Relaxed structures from a DFT study of SiH2 adsorbed on amorphous SiO2 with 4.1 OH per nm²

They can include metastable forms and reference structures, such as a clean host or a free molecule. Learned potentials proposed many of the starting structures, and made any amorphous part.

A slab (H14O60Si30), relaxed in r2SCAN+rVV10 with the first 34 atoms held:
104
Lattice="12.0481 0 0 -0.1842 12.0409 0 0 0 28" pbc="T T F"
H 6.495 8.504 5
H 1.397 2.37 5.221
H 5.891 4.253 5.189
H 11.44 11.547 5.236
O 0.269 11.591 5.618
O 0.771 2.226 5.933
O 8.161 3.645 6.092
H 10.633 4.226 6.212
Si 6.606 3.958 6.436
Si 6.571 8.685 6.449
Si 0.771 0.764 6.654
O 7.192 10.182 6.744
H 2.94 4.14 6.884
Si 9.444 3.98 7.027
O 5.941 2.668 7.147
O 7.549 7.546 7.092
O 5.076 8.57 7.086
O 2.237 0.405 7.21
O 6.488 5.182 7.481
O 9.145 0.083 7.704
O 11.695 0.874 7.784
O 9.067 5.368 7.81
O 3.884 10.753 7.875
O 9.703 2.679 7.951
Si 7.654 6.183 7.968
Si 7.948 10.878 8
Si 3.326 0.06 8.346
Si 10.2 1.178 8.301
Si 4.285 9.267 8.312
O 8.806 9.659 8.647
O 2.967 8.441 8.835
O 6.863 11.426 9.101
O 5.329 9.28 9.562
O 2.308 11.819 9.685
Si 3.004 4.297 8.33
O 2.998 5.892 8.465
O 4.472 1.166 8.662
Si 5.359 2.522 8.664
O 4.376 3.75 8.985
O 1.8 3.589 9.156
O 7.318 6.419 9.534
Si 2.846 7.022 9.578
O 6.529 2.656 9.798
O 10.348 1.089 9.901
Si 9.2 9.476 10.216
O 1.408 6.788 10.295
O 10.691 9.983 10.5
O 11.735 3.263 10.566
O 4.133 7.032 10.579
Si 1.302 3.304 10.674
O 8.995 7.963 10.716
Si 7.109 11.492 10.707
O 9.057 3.182 10.778
Si 10.46 2.345 10.927
Si 4.959 8.404 10.913
O 7.948 0.878 11.011
Si 7.616 2.451 10.98
Si 7.651 7.086 10.961
Si 2.015 0.279 11.142
O 8.191 10.375 11.103
O 1.96 1.912 11.22
O 0.342 11.774 11.355
O 6.406 8.001 11.491
O 1.701 4.565 11.648
Si 1.187 6.112 11.759
Si 11.455 10.553 11.806
O 5.881 11.333 11.751
O 3.975 9.264 11.856
O 7.929 6.043 12.161
O 0.271 9.288 12.328
O 2.767 11.622 12.269
O 10.718 1.795 12.411
O 11.725 6.122 12.371
O 7.137 2.77 12.506
O 1.978 7.152 12.737
O 10.432 11.193 12.902
Si 3.368 10.279 12.964
Si 1.187 8.444 13.371
Si 5.946 11.287 13.404
Si 10.334 0.656 13.499
O 8.728 0.845 13.719
Si 8.237 6.459 13.712
O 9.701 7.175 13.741
H 8.025 10.505 13.704
Si 7.423 1.798 13.786
Si 11.199 6.608 13.85
O 2.29 9.492 13.89
O 7.113 10.277 13.916
O 4.563 10.693 13.949
O 6.214 0.759 13.965
H 7.035 8.328 14.172
O 7.111 7.382 14.369
O 0.15 7.764 14.422
O 8.366 5.085 14.599
O 11.139 0.843 14.866
H 7.709 3.763 14.869
O 11.072 5.347 14.874
H 9.268 4.959 14.956
O 7.533 2.785 15.096
H 11.81 4.796 15.14
H 10.659 1.4 15.538
Si 8.728 2.316 16.596
H 7.868 1.126 16.947
H 8.044 3.317 17.491

A slab (H14O60Si30), relaxed in r2SCAN+rVV10 with the first 34 atoms held:
104
Lattice="12.0481 0 0 -0.1842 12.0409 0 0 0 28" pbc="T T F"
H 6.495 8.504 5
H 1.397 2.37 5.221
H 5.891 4.253 5.189
H 11.44 11.547 5.236
O 0.269 11.591 5.618
O 0.771 2.226 5.933
O 8.161 3.645 6.092
H 10.633 4.226 6.212
Si 6.606 3.958 6.436
Si 6.571 8.685 6.449
Si 0.771 0.764 6.654
O 7.192 10.182 6.744
H 2.94 4.14 6.884
Si 9.444 3.98 7.027
O 5.941 2.668 7.147
O 7.549 7.546 7.092
O 5.076 8.57 7.086
O 2.237 0.405 7.21
O 6.488 5.182 7.481
O 9.145 0.083 7.704
O 11.695 0.874 7.784
O 9.067 5.368 7.81
O 3.884 10.753 7.875
O 9.703 2.679 7.951
Si 7.654 6.183 7.968
Si 7.948 10.878 8
Si 3.326 0.06 8.346
Si 10.2 1.178 8.301
Si 4.285 9.267 8.312
O 8.806 9.659 8.647
O 2.967 8.441 8.835
O 6.863 11.426 9.101
O 5.329 9.28 9.562
O 2.308 11.819 9.685
Si 3.016 4.297 8.328
O 3.013 5.893 8.459
O 4.471 1.164 8.659
Si 5.364 2.515 8.668
O 4.386 3.748 8.987
O 1.807 3.591 9.146
O 7.323 6.419 9.535
Si 2.852 7.02 9.574
O 6.528 2.614 9.81
O 10.357 1.106 9.902
Si 9.192 9.47 10.216
O 1.411 6.784 10.283
O 11.736 3.295 10.55
O 10.675 10.003 10.508
O 4.139 7.028 10.573
Si 1.309 3.315 10.666
O 8.999 7.96 10.714
Si 7.105 11.497 10.704
O 9.037 3.192 10.766
Si 10.453 2.39 10.89
Si 4.963 8.399 10.912
O 7.98 0.862 11.037
Si 7.609 2.435 11.008
Si 7.656 7.076 10.969
Si 2.014 0.28 11.143
O 8.179 10.366 11.109
O 1.948 1.911 11.2
O 0.333 11.783 11.381
O 6.412 8 11.488
O 1.718 4.57 11.635
O 5.862 11.339 11.723
Si 1.188 6.112 11.751
Si 11.444 10.558 11.811
O 3.975 9.254 11.857
O 7.942 6.041 12.166
O 2.764 11.611 12.261
O 10.716 1.835 12.384
O 11.727 6.123 12.351
O 0.234 9.302 12.366
O 7.137 2.754 12.521
O 1.978 7.167 12.716
O 10.389 11.213 12.906
Si 3.367 10.27 12.962
H 7.954 10.3 13.326
Si 10.264 0.692 13.401
Si 1.174 8.431 13.378
Si 5.946 11.279 13.376
Si 8.259 6.447 13.727
O 9.715 7.191 13.729
O 8.756 0.955 13.837
O 7.133 10.258 13.831
Si 7.374 1.866 13.887
Si 11.198 6.564 13.852
O 2.276 9.493 13.886
O 4.567 10.686 13.941
O 6.239 0.726 13.958
H 1.575 1.66 14.083
H 7.021 8.308 14.147
O 7.12 7.372 14.37
O 0.148 7.74 14.423
O 8.393 5.093 14.616
O 11.271 0.965 14.72
H 11.658 4.465 14.791
O 11.092 5.297 14.842
Si 0.574 2.409 14.932
H 9.318 4.954 14.91
H 7.582 3.711 15.076
O 7.309 2.775 15.187
H 11.442 0.24 15.33
H 0.963 1.787 16.252

A slab (H14O60Si30), relaxed in r2SCAN+rVV10 with the first 34 atoms held:
104
Lattice="12.0481 0 0 -0.1842 12.0409 0 0 0 28" pbc="T T F"
H 6.495 8.504 5
H 1.397 2.37 5.221
H 5.891 4.253 5.189
H 11.44 11.547 5.236
O 0.269 11.591 5.618
O 0.771 2.226 5.933
O 8.161 3.645 6.092
H 10.633 4.226 6.212
Si 6.606 3.958 6.436
Si 6.571 8.685 6.449
Si 0.771 0.764 6.654
O 7.192 10.182 6.744
H 2.94 4.14 6.884
Si 9.444 3.98 7.027
O 5.941 2.668 7.147
O 7.549 7.546 7.092
O 5.076 8.57 7.086
O 2.237 0.405 7.21
O 6.488 5.182 7.481
O 9.145 0.083 7.704
O 11.695 0.874 7.784
O 9.067 5.368 7.81
O 3.884 10.753 7.875
O 9.703 2.679 7.951
Si 7.654 6.183 7.968
Si 7.948 10.878 8
Si 3.326 0.06 8.346
Si 10.2 1.178 8.301
Si 4.285 9.267 8.312
O 8.806 9.659 8.647
O 2.967 8.441 8.835
O 6.863 11.426 9.101
O 5.329 9.28 9.562
O 2.308 11.819 9.685
Si 2.987 4.281 8.331
O 3 5.878 8.462
Si 5.339 2.517 8.638
O 4.466 1.16 8.654
O 4.354 3.734 8.993
O 1.776 3.546 9.133
O 7.336 6.43 9.539
Si 2.884 7.014 9.575
O 6.567 2.629 9.675
O 10.296 1.101 9.912
Si 9.254 9.494 10.204
O 1.483 6.737 10.339
O 10.802 9.835 10.452
Si 1.278 3.238 10.649
O 11.706 3.237 10.572
O 4.183 7.031 10.558
O 8.985 8.005 10.738
Si 7.164 11.546 10.71
O 9 3.236 10.755
Si 10.382 2.377 10.917
Si 4.985 8.412 10.912
Si 7.538 2.538 10.95
Si 7.66 7.105 10.966
Si 1.98 0.216 11.148
O 7.871 0.966 11.145
O 8.36 10.525 11.078
O 1.888 1.842 11.216
O 0.319 11.665 11.393
O 6.432 8.036 11.495
O 1.756 4.454 11.632
O 5.926 11.275 11.718
Si 1.293 6.004 11.773
Si 11.651 10.259 11.77
O 4.005 9.251 11.87
O 0.705 9.07 12.006
O 7.94 6.081 12.177
O 6.832 3.071 12.295
O 11.818 6.032 12.346
O 2.753 11.591 12.277
O 10.552 1.881 12.435
O 2.137 6.943 12.813
Si 3.423 10.281 12.971
Si 1.388 8.319 13.287
Si 5.97 11.459 13.36
Si 8.281 6.524 13.715
O 9.796 7.115 13.704
O 6.178 0.971 13.756
Si 6.928 2.4 13.782
Si 11.288 6.55 13.805
Si 9.961 1.529 13.882
O 2.399 9.415 13.905
Si 10.649 10.605 13.882
O 4.615 10.791 13.918
O 7.202 10.624 14
O 9.679 11.952 14.029
O 8.5 2.138 14.127
H 7.257 8.532 14.091
H 8.045 11.095 14.096
O 7.26 7.596 14.332
O 0.194 7.805 14.273
H 9.808 9.499 14.37
H 11.668 4.481 14.707
O 8.221 5.194 14.654
H 11.819 10.788 14.783
O 11.032 2.189 14.92
O 6.221 3.303 14.899
O 11.243 5.328 14.877
H 9.072 4.925 15.022
H 6.693 4.133 15.061
H 10.925 2.016 15.857
